Relaxed structures from a DFT study of a Ga dangling bond (backed by three N) near the interface of Si3N4 on the polar faces of Al0.25Ga0.75N

They can include metastable forms and reference structures, such as a clean host or a free molecule. Learned potentials proposed many of the starting structures, and made any amorphous part.

A reaction's end (Al20Ga55H22N146Si50, charge +1), relaxed in HSE06:
293
Lattice="11.4786 0 0 -0.4415 11.4701 0 -0.3003 -0.2072 23.7841" pbc="T T T"
H 7.295 10.316 0.025
N 10.199 1.202 0.475
N 0.04 6.633 0.533
N 9.174 4.41 0.679
N 6.992 1.981 0.805
N 3.833 2.715 0.835
N 0.751 3.523 0.838
N 6.088 5.026 0.766
N 2.125 8.901 0.849
N 10.565 9.683 0.831
N 4.306 11.078 0.774
N 8.306 7.374 0.922
N 5.245 8.043 0.92
N 1.638 0.417 0.962
N 3.1 5.807 0.967
N 7.472 10.421 1.011
Ga 8.744 2.499 1.245
Ga 10.141 7.859 1.333
Al 9.253 10.97 1.322
Ga 6.54 0.275 1.427
Ga 3.364 0.894 1.44
Al 0.407 1.679 1.358
Ga 5.688 3.191 1.401
Ga 10.953 4.874 1.394
Ga 7.833 5.574 1.442
Ga 1.788 7.052 1.375
Al 0.84 10.19 1.427
Ga 2.579 4.095 1.46
Al 4.764 6.27 1.457
Ga 6.988 8.632 1.549
Ga 3.902 9.33 1.5
N 9.229 10.938 3.24
N 0.36 1.756 3.275
N 8.794 2.515 3.256
N 10.966 4.847 3.308
N 10.104 7.841 3.295
N 0.864 10.077 3.335
N 6.529 0.205 3.377
N 3.497 0.954 3.388
N 5.663 3.321 3.361
N 2.577 4.053 3.408
N 7.827 5.547 3.367
N 4.829 6.33 3.378
N 1.734 7.114 3.374
N 3.9 9.323 3.426
N 6.95 8.614 3.458
Ga 1.689 0.447 3.915
Ga 10.1 1.243 3.94
Ga 7 2.013 3.927
Ga 9.205 4.287 3.947
Al 3.043 5.829 3.916
Ga 10.549 9.647 3.929
Ga 3.905 2.754 3.989
Ga 0.805 3.521 3.962
Al 6.09 5.056 3.974
Ga -0.031 6.608 3.989
Ga 8.333 7.341 3.975
Al 5.217 8.079 4.016
Al 2.141 8.854 3.998
Ga 7.455 10.435 3.971
Ga 4.347 11.143 4.038
N 3.002 5.841 5.849
N 1.7 0.461 5.895
N 10.102 1.226 5.897
N 6.991 1.957 5.907
N 3.897 2.747 5.936
N 0.778 3.543 5.92
N 9.255 4.3 5.9
N 6.11 5.042 5.862
N -0.029 6.557 5.942
N 8.338 7.359 5.914
N 5.194 8.129 5.899
N 2.168 8.851 5.904
N 10.539 9.65 5.884
N 7.425 10.455 5.929
N 4.373 11.128 5.995
Al 6.551 0.212 6.532
Ga 8.768 2.499 6.504
Ga 5.671 3.259 6.526
Ga 2.571 4.05 6.516
Al 10.987 4.8 6.517
Ga 7.877 5.557 6.49
Ga 4.775 6.318 6.509
Al 1.724 7.091 6.485
Ga 10.116 7.871 6.527
Ga 6.979 8.641 6.498
Al 3.897 9.364 6.524
Ga 0.835 10.146 6.541
Ga 9.216 10.915 6.536
Ga 3.457 0.962 6.564
Ga 0.391 1.737 6.552
N 10.997 4.787 8.416
N 7.831 5.552 8.43
N 1.729 7.091 8.379
N 6.949 8.622 8.45
N 3.925 9.329 8.425
N 6.541 0.215 8.452
N 3.432 0.994 8.54
N 0.424 1.698 8.529
N 8.765 2.502 8.453
N 5.635 3.284 8.492
N 2.615 4.004 8.483
N 4.828 6.313 8.474
N 10.109 7.907 8.472
N 0.851 10.19 8.521
N 9.219 10.912 8.495
Ga 9.205 4.314 9.017
Al 6.111 5.035 9.041
Ga -0.036 6.599 9.017
Ga 8.319 7.356 9.008
Al 5.226 8.083 9.022
Ga 10.096 1.235 9.096
Ga 6.99 2.01 9.068
Al 3.901 2.758 9.097
Ga 0.847 3.514 9.124
Ga 3.024 5.811 9.082
Ga 2.15 8.851 9.098
Ga 7.439 10.399 9.066
Ga 4.313 11.127 9.066
Al 1.72 0.45 9.165
Ga 10.567 9.686 9.177
N 9.2 4.319 10.944
N 6.134 5.002 10.94
N -0.02 6.639 10.943
N 8.344 7.382 10.92
N 5.213 8.077 10.917
N 10.074 1.293 11.047
N 3.908 2.765 11.006
N 2.966 5.84 11.035
N 7.441 10.407 11.048
N 4.293 11.039 11.046
N 1.698 0.449 11.099
N 7.049 1.997 11.061
N 0.823 3.495 11.128
N 2.172 8.8 11.073
N 10.566 9.749 11.205
Ga 6.51 0.2 11.497
Ga 10.971 4.864 11.52
Ga 4.783 6.263 11.548
Al 0.359 1.709 11.645
Al 8.805 2.589 11.562
Ga 5.671 3.243 11.613
Ga 7.868 5.621 11.575
Ga 10.099 7.894 11.598
Ga 6.984 8.585 11.557
Al 3.913 9.235 11.578
Ga 3.476 0.978 11.696
Al 1.662 7.063 11.668
Ga 9.153 11.019 11.721
Ga 2.601 4.062 11.78
Ga 0.944 10.111 11.867
H 0.229 1.503 13.223
H 3.769 1.123 13.29
N 6.099 0.075 13.434
N 8.949 2.955 13.367
N 10.79 5.197 13.449
N 5.015 6.098 13.447
H 4.912 10.868 13.38
N 8.071 5.772 13.494
N 1.372 7.138 13.541
N 9.98 7.814 13.491
N 6.967 8.285 13.45
N 4.041 8.668 13.563
N 5.582 3.161 13.746
N 2.95 4.279 13.658
N 9.015 0.012 13.819
N 1.573 9.819 13.818
H 6.552 3.434 13.94
H -0.023 4.534 13.873
Si 9.152 4.573 13.925
Si 8.387 7.414 14.006
Si 5.489 7.598 14.044
Si -0.233 6.834 14.113
H 4.165 9.521 14.115
Si 4.54 4.666 14.22
H 0.452 2.649 14.304
Si 2.348 8.316 14.32
H 9.327 10.984 14.353
Si 5.588 1.453 14.523
Si 8.87 1.745 14.547
Si 6.994 11.21 14.552
N 0.557 3.388 15.008
N 7.266 1.406 15.098
Si 2.173 3.91 15.124
Si 0.893 10.598 15.11
N 1.53 0.802 15.369
N 10.668 10.658 15.525
N 9.199 4.311 15.59
N 3.388 2.74 15.693
N 8.453 7.86 15.712
N 4.667 0.473 15.757
N 10.105 1.843 15.758
N 5.676 7.659 15.753
N 6.559 10.178 15.786
N 4.688 4.848 15.95
N -0.398 6.789 15.863
Si 10.618 3.464 16.026
N 2.795 8.041 16.005
Si -0.094 0.812 16.134
Si 3.015 1.187 16.143
H 9.024 5.093 16.205
N 1.936 5.255 16.25
Si 7.025 8.582 16.299
Si 4.358 7.929 16.749
N 1.271 10.018 16.745
Si 4.527 3.361 16.849
Si 9.797 7.583 16.75
Si 5.257 10.869 16.803
H 6.442 2.099 16.964
Si 0.481 5.754 17.007
Si 3.422 5.404 17.061
Si -0.379 10.203 17.149
N 4.222 9.581 17.366
N 11.064 4.218 17.466
Si 2.49 9.157 17.452
N 5.679 2.371 17.581
H 6.809 6.056 17.696
N 2.582 1.364 17.781
N 10.284 8.92 17.785
N -0.148 0.322 17.854
N 9.397 6.432 17.942
N 6.828 0.132 18.032
N 4.041 6.71 17.955
N 7.066 8.782 18.006
N 3.481 4.01 18.056
H 2.019 0.63 18.182
N 0.598 6.755 18.434
H 8.697 2.161 18.642
Si 7.927 5.997 18.653
Si 7.358 10.372 18.739
Si 2.675 2.731 18.802
Si 10.058 3.897 18.906
Si 5.876 1.292 19.025
N 9.653 2.218 18.974
N 8.353 4.435 19.203
Si 10.566 6.518 19.229
N 2.103 8.848 19.184
Si 10.362 0.692 19.277
N 8.97 10.683 19.347
Si 10.099 9.303 19.488
Si 6.497 8.131 19.575
Si 4.268 6.283 19.679
N 4.973 -0.072 19.81
N 1.315 3.033 19.835
Si 1.596 7.268 19.789
N 3.849 2.278 19.948
N 10.936 4.983 19.928
N 5.418 4.908 20.025
N 2.558 5.865 20.124
N 7.493 6.866 20.1
N 4.889 7.931 20.12
N 6.405 2.49 20.228
N 9.89 7.779 20.168
N 6.637 9.758 20.174
Si 7.104 4.064 20.301
N 2.135 0.325 20.354
N -0.032 9.896 20.431
Si 1.712 10.068 20.424
Si 1.127 4.662 20.473
Si 4.897 3.368 20.615
Si 3.768 0.725 20.658
Si 4.778 9.74 20.659
Si 1.125 1.6 20.913
N 10.987 0.936 20.999
H -0.39 10.707 20.951
Si 8.689 7.376 21.323
H 0.142 8.222 21.346
N 0.69 7.364 21.395
N 3.134 9.895 21.519
Si 7.258 10.094 21.774
N 8.371 0.277 22.021
N 7.342 4.33 22.037
N 0.771 4.829 22.184
N 9.543 6.03 22.211
N 8.195 8.743 22.176
H 7.566 0.827 22.338
N 4.064 0.943 22.331
N 4.5 3.643 22.265
N 5.526 10.149 22.256
Si 9.809 1.255 22.383
N 1.665 2.296 22.399
N 10.106 3.034 22.384
H 5.449 6.138 22.394
Si -0.171 6.239 22.495
Si 8.955 4.406 22.691
Si 5.755 4.751 22.796
Si 4.048 10.83 22.81
Si 3.417 2.412 22.901
Si 0.365 3.35 22.899
H 1.894 8.684 23.614
H 10.22 9.461 23.593
H 7.95 7.331 23.697
H 4.975 7.888 23.685

A reaction's end (Al20Ga55H22N146Si50, charge +1), relaxed in HSE06:
293
Lattice="11.4786 0 0 -0.4415 11.4701 0 -0.3003 -0.2072 23.7841" pbc="T T T"
H 7.276 10.321 0.023
N 10.197 1.204 0.475
N 0.038 6.634 0.535
N 9.174 4.411 0.68
N 6.989 1.983 0.81
N 3.831 2.716 0.839
N 0.75 3.524 0.841
N 6.088 5.029 0.77
N 2.122 8.902 0.85
N 10.562 9.684 0.828
N 4.304 11.078 0.775
N 8.303 7.374 0.919
N 5.241 8.043 0.918
N 1.636 0.418 0.968
N 3.098 5.806 0.972
N 7.466 10.422 1.008
Ga 8.742 2.5 1.241
Ga 10.138 7.86 1.329
Al 9.248 10.971 1.313
Ga 6.536 0.276 1.426
Ga 3.363 0.895 1.438
Al 0.403 1.68 1.357
Ga 5.685 3.194 1.4
Ga 10.95 4.875 1.393
Ga 7.833 5.575 1.442
Ga 1.786 7.052 1.373
Al 0.836 10.19 1.425
Ga 2.577 4.094 1.46
Al 4.763 6.27 1.456
Ga 6.985 8.632 1.542
Ga 3.899 9.331 1.497
N 9.223 10.937 3.233
N 0.354 1.756 3.277
N 8.79 2.516 3.253
N 10.961 4.847 3.308
N 10.098 7.84 3.292
N 0.857 10.075 3.335
N 6.523 0.204 3.378
N 3.492 0.954 3.391
N 5.657 3.321 3.363
N 2.574 4.052 3.411
N 7.823 5.546 3.367
N 4.825 6.329 3.378
N 1.729 7.112 3.372
N 3.896 9.321 3.426
N 6.946 8.612 3.453
Ga 1.683 0.447 3.91
Ga 10.091 1.241 3.934
Ga 6.997 2.014 3.92
Ga 9.2 4.287 3.946
Al 3.039 5.829 3.912
Ga 10.539 9.645 3.922
Ga 3.9 2.754 3.99
Ga 0.798 3.523 3.958
Al 6.087 5.056 3.972
Ga -0.037 6.608 3.988
Ga 8.328 7.34 3.974
Al 5.215 8.077 4.011
Al 2.136 8.851 3.992
Ga 7.451 10.432 3.963
Ga 4.342 11.142 4.035
N 2.997 5.84 5.847
N 1.691 0.458 5.9
N 10.088 1.223 5.89
N 6.985 1.957 5.9
N 3.891 2.745 5.944
N 0.77 3.545 5.917
N 9.248 4.298 5.901
N 6.104 5.041 5.861
N -0.036 6.557 5.942
N 8.33 7.357 5.914
N 5.191 8.124 5.894
N 2.161 8.846 5.895
N 10.526 9.646 5.877
N 7.42 10.45 5.92
N 4.364 11.127 5.999
Al 6.552 0.211 6.518
Ga 0.372 1.741 6.534
Ga 8.758 2.498 6.504
Ga 5.671 3.258 6.521
Ga 2.561 4.054 6.509
Al 10.977 4.801 6.516
Ga 7.871 5.555 6.493
Ga 4.771 6.315 6.508
Al 1.717 7.088 6.482
Ga 10.107 7.869 6.526
Ga 6.974 8.641 6.5
Al 3.89 9.353 6.51
Ga 0.822 10.133 6.523
Ga 9.206 10.912 6.536
Ga 3.449 0.96 6.557
N 6.545 0.213 8.43
N 10.986 4.787 8.416
N 7.823 5.548 8.433
N 1.722 7.089 8.378
N 3.918 9.312 8.408
N 0.397 1.704 8.509
N 8.751 2.5 8.452
N 5.633 3.282 8.489
N 2.604 4.008 8.479
N 4.823 6.306 8.475
N 10.099 7.902 8.472
N 6.941 8.623 8.45
N 0.831 10.168 8.498
N 9.207 10.908 8.495
N 3.418 0.991 8.57
Ga 9.195 4.308 9.024
Al 6.107 5.032 9.048
Ga -0.044 6.598 9.019
Ga 8.309 7.352 9.011
Al 5.223 8.076 9.023
Ga 4.343 11.098 9.013
Al 1.661 0.433 9.095
Ga 10.073 1.231 9.099
Ga 6.981 1.998 9.084
Al 3.903 2.784 9.065
Ga 0.834 3.515 9.117
Ga 3.017 5.816 9.084
Ga 2.145 8.848 9.096
Ga 7.427 10.4 9.086
Ga 10.548 9.678 9.181
N 6.121 4.991 10.949
N -0.021 6.637 10.945
N 8.336 7.374 10.922
N 5.208 8.077 10.914
N 1.642 0.425 11.034
N 10.062 1.288 11.048
N 3.906 2.758 11.008
N 9.193 4.309 10.95
N 2.961 5.835 11.038
N 4.284 11.028 10.998
N 7.037 1.98 11.06
N 0.818 3.49 11.12
N 2.173 8.803 11.069
N 7.418 10.411 11.058
N 10.551 9.745 11.207
Ga 3.442 0.933 11.258
Ga 10.963 4.864 11.524
Ga 6.479 0.183 11.615
Al 0.338 1.709 11.629
Al 8.79 2.578 11.576
Ga 5.686 3.226 11.637
Ga 7.861 5.615 11.584
Ga 4.779 6.265 11.561
Ga 10.09 7.888 11.602
Ga 6.98 8.586 11.564
Al 3.919 9.237 11.602
Al 1.661 7.069 11.673
Ga 2.582 4.069 11.788
Ga 9.129 11.019 11.752
Ga 0.926 10.089 11.866
H 0.29 1.483 13.208
H 3.423 0.713 13.419
H 3.268 1.458 13.389
N 8.954 2.938 13.382
N 6.975 8.271 13.45
N 6.082 0.107 13.453
N 10.801 5.197 13.451
N 8.077 5.759 13.498
N 5.003 6.102 13.458
N 1.386 7.167 13.545
N 9.985 7.808 13.493
N 4.06 8.687 13.55
N 2.963 4.246 13.658
N 9.023 0 13.806
N 5.587 3.141 13.761
N 1.595 9.853 13.807
H 6.559 3.42 13.941
H -0.013 4.534 13.877
Si 9.16 4.562 13.931
Si 8.391 7.405 14.011
Si 5.489 7.61 14.047
H 4.266 9.613 13.953
Si -0.22 6.84 14.118
Si 4.554 4.658 14.23
H 0.466 2.65 14.313
Si 2.385 8.348 14.317
H 9.317 10.97 14.36
Si 6.961 11.198 14.497
Si 5.712 1.411 14.559
Si 8.886 1.723 14.572
N 0.566 3.397 15.007
Si 2.18 3.913 15.138
Si 0.908 10.605 15.118
N 7.327 1.393 15.205
N 1.555 0.805 15.392
N 10.686 10.662 15.528
N 9.214 4.31 15.596
N 3.381 2.75 15.716
N 8.46 7.855 15.714
N 4.689 0.508 15.793
N 10.136 1.841 15.764
N 5.688 7.659 15.754
N 6.583 10.183 15.785
N -0.39 6.791 15.866
Si 10.633 3.466 16.031
N 4.697 4.85 15.956
N 2.811 8.05 16.002
Si -0.072 0.811 16.149
Si 3.04 1.194 16.178
H 9.04 5.095 16.208
N 1.946 5.266 16.25
Si 7.034 8.593 16.296
Si 4.373 7.938 16.749
N 1.284 10.014 16.746
Si 9.802 7.583 16.752
Si 5.278 10.872 16.797
Si 4.537 3.365 16.861
H 6.452 2.108 16.976
Si 0.489 5.759 17.01
Si 3.432 5.411 17.065
Si -0.366 10.198 17.152
N 4.239 9.586 17.373
N 11.077 4.221 17.471
Si 2.509 9.162 17.456
N 5.695 2.389 17.602
H 6.814 6.052 17.699
N 2.588 1.371 17.807
N 10.292 8.918 17.787
N -0.133 0.314 17.864
N 9.404 6.431 17.944
N 6.841 0.133 18.041
N 4.049 6.718 17.957
N 7.076 8.781 18.007
N 3.487 4.021 18.066
H 2.026 0.637 18.21
N 0.605 6.757 18.439
H 8.745 2.15 18.546
Si 7.933 5.996 18.656
Si 7.368 10.372 18.739
Si 2.677 2.746 18.815
Si 10.067 3.898 18.912
Si 5.898 1.291 19.029
N 9.663 2.216 18.972
N 8.36 4.434 19.206
Si 10.571 6.521 19.231
N 2.111 8.853 19.188
Si 10.37 0.69 19.281
N 8.979 10.681 19.351
Si 10.107 9.304 19.49
Si 6.502 8.132 19.573
Si 4.274 6.287 19.681
N 4.98 -0.06 19.817
N 1.308 3.04 19.839
Si 1.603 7.273 19.792
N 10.939 4.987 19.934
N 3.833 2.297 19.976
N 5.423 4.912 20.032
N 2.563 5.87 20.13
N 7.499 6.868 20.102
N 4.895 7.934 20.124
N 6.406 2.491 20.24
N 9.895 7.781 20.17
N 6.642 9.76 20.175
Si 7.109 4.063 20.303
N 2.14 0.328 20.363
N -0.025 9.897 20.435
Si 1.719 10.071 20.428
Si 1.13 4.668 20.478
Si 4.901 3.374 20.625
Si 3.773 0.737 20.661
Si 4.785 9.745 20.659
Si 1.13 1.605 20.916
N 10.991 0.94 21.002
H -0.384 10.707 20.954
Si 8.693 7.379 21.323
N 0.694 7.368 21.4
H 0.147 8.226 21.35
N 3.141 9.896 21.521
Si 7.264 10.095 21.774
N 8.375 0.28 22.019
N 7.346 4.333 22.04
N 0.774 4.833 22.19
N 9.545 6.033 22.214
N 8.2 8.745 22.18
H 7.566 0.835 22.314
N 4.068 0.946 22.337
N 4.506 3.648 22.276
N 5.532 10.154 22.259
Si 9.811 1.258 22.38
N 1.667 2.3 22.404
N 10.108 3.038 22.385
H 5.459 6.144 22.401
Si -0.169 6.243 22.496
Si 8.957 4.41 22.692
Si 5.761 4.755 22.799
Si 4.052 10.832 22.81
Si 3.42 2.416 22.902
Si 0.367 3.353 22.901
H 1.891 8.685 23.614
H 10.216 9.459 23.59
H 7.948 7.329 23.694
H 4.969 7.886 23.683
